Relaxed surfaces of TaOI3 (P63/mcm)

Miller indices refer to the conventional cell with roughly a = 7.3 Å, c = 7.6 Å. A slab's termination, or an adsorbate's site, needn't be the most stable one. Unless it was free, the lattice is the bulk crystal's, which may come from another functional.

A (10-10) slab (12 I, 4 O and 4 Ta atoms), relaxed in r2SCAN+rVV10:
20
Lattice="7.6686 0 0 0 7.5135 0 0 0 25.9985" pbc="T T F"
I 5.751 2.424 7.428
I 1.917 5.09 7.428
O 0 3.757 9.719
Ta 1.917 3.755 9.722
O 3.834 3.757 9.719
Ta 5.751 3.758 9.722
I 1.917 1.108 9.761
I 5.751 6.405 9.761
I 5.751 2.452 12.028
I 1.917 5.062 12.028
I 1.917 1.305 13.97
I 5.751 6.208 13.97
I 5.751 2.649 16.238
I 1.917 4.865 16.238
O 0 0 16.279
O 3.834 0 16.279
Ta 5.751 0.002 16.276
Ta 1.917 7.512 16.276
I 1.917 1.333 18.57
I 5.751 6.181 18.57

A (21-30) slab (30 I, 10 O and 10 Ta atoms), relaxed in r2SCAN+rVV10:
50
Lattice="7.6686 0 0 0 19.879 0 0 0 29.9439" pbc="T T F"
I 5.751 0.909 7.411
I 1.917 3.436 8.299
I 1.917 18.768 9.178
I 5.751 8.007 9.883
O 0.001 1.407 10
Ta 1.917 1.408 10.009
O 3.833 1.407 10
Ta 5.751 1.412 10.018
I 1.917 10.54 10.754
I 5.751 3.896 10.929
I 1.917 6.008 11.661
I 5.751 19.325 11.789
I 5.751 15.121 12.364
O 0 8.53 12.472
Ta 1.917 8.525 12.483
O 3.834 8.53 12.472
Ta 5.751 8.526 12.488
I 1.917 1.91 12.61
I 1.917 17.614 13.234
I 5.751 11.009 13.405
I 1.917 13.116 14.104
I 5.751 6.543 14.243
I 5.751 2.358 14.856
O 0 15.619 14.972
Ta 1.917 15.617 14.973
O 3.834 15.619 14.972
Ta 5.751 15.621 14.971
I 1.917 9.001 15.088
I 1.917 4.816 15.701
I 5.751 18.122 15.84
I 1.917 0.35 16.539
I 5.751 13.624 16.71
I 5.751 9.45 17.334
O 0 2.829 17.472
Ta 1.917 2.833 17.456
O 3.834 2.829 17.472
Ta 5.751 2.835 17.461
I 1.917 16.117 17.58
I 1.917 11.914 18.155
I 5.751 5.351 18.283
I 1.917 7.464 19.015
I 5.751 0.819 19.19
Ta 1.917 9.948 19.926
O 3.835 9.953 19.944
Ta 5.751 9.951 19.935
O 7.667 9.953 19.944
I 1.917 3.352 20.061
I 5.751 12.47 20.766
I 5.751 7.924 21.645
I 1.917 10.45 22.533

A (11-20) slab (18 I, 6 O and 6 Ta atoms), relaxed in r2SCAN+rVV10:
30
Lattice="7.6686 0 0 0 13.0138 0 0 0 27.7155" pbc="T T F"
I 5.751 0 7.401
I 1.917 2.323 8.773
I 1.917 10.691 8.773
O 0.001 0 10.036
O 3.833 0 10.036
Ta 1.917 0 10.057
Ta 5.751 0 10.056
I 5.751 6.507 11.195
I 5.751 2.265 11.424
I 5.751 10.749 11.424
I 1.917 4.209 12.55
I 1.917 8.805 12.55
I 1.917 0 12.703
Ta 5.751 6.507 13.847
O 0 6.507 13.858
Ta 1.917 6.507 13.869
O 3.834 6.507 13.858
I 5.751 0 15.012
I 5.751 4.209 15.165
I 5.751 8.805 15.165
I 1.917 2.265 16.292
I 1.917 10.749 16.292
I 1.917 6.507 16.52
Ta 1.917 0 17.66
O 3.835 0 17.679
Ta 5.751 0 17.659
O 7.668 0 17.679
I 5.751 2.323 18.942
I 5.751 10.691 18.942
I 1.917 0 20.315
